Relaxed structures: Fm-3m KI(100) on Fm-3m RbI(100)

1 cell of KI(100) on 1 of RbI(100), with [01-1] along [011]; the film is strained by +4.3% and +4.3% in the plane and −0.9% along its normal. The learned potential PET-MAD placed the film on the substrate, for up to three pairs of terminations. DFT then relaxed up to 6 Å on each side of the interface, with the rest of the substrate held and the rest of the film rigid, and the same atoms of each slab alone.

The interface (11 I, 6 K and 5 Rb atoms), relaxed in r2SCAN+rVV10:
22
Lattice="5.1726 0 0 0 5.1726 0 0 0 50.4" pbc="T T F"
Rb 0.001 0.005 7.413
I 2.586 2.59 7.389
I 5.168 0.002 11.059
Rb 2.597 2.596 11.052
Rb 0 0 14.716
I 2.586 2.586 14.716
I 5.159 0.007 18.378
Rb 2.575 2.591 18.376
Rb 5.167 5.168 22.011
I 2.583 2.583 22.069
K 2.562 2.589 25.59
I 5.142 5.17 25.633
K 5.136 0.03 29.091
I 2.551 2.594 29.086
K 2.542 2.583 32.567
I 5.128 5.169 32.567
I 2.542 2.583 36.041
K 5.128 5.169 36.041
K 2.555 2.593 39.529
I 5.123 5.17 39.513
K 5.132 0 42.964
I 2.544 2.584 43.011

The strained slab of Fm-3m KI(100) alone (6 I and 6 K atoms), relaxed in r2SCAN+rVV10:
12
Lattice="5.1726 0 0 0 5.1726 0 0 0 30.72" pbc="T T F"
I 5.13 0.001 6.653
K 2.544 2.586 6.697
K 5.129 5.171 10.14
I 2.542 2.586 10.152
K 2.542 2.583 13.624
I 5.128 5.169 13.624
I 2.542 2.583 17.098
K 5.128 5.169 17.098
K 2.555 2.593 20.585
I 5.123 5.17 20.569
K 5.132 0 24.02
I 2.544 2.584 24.067
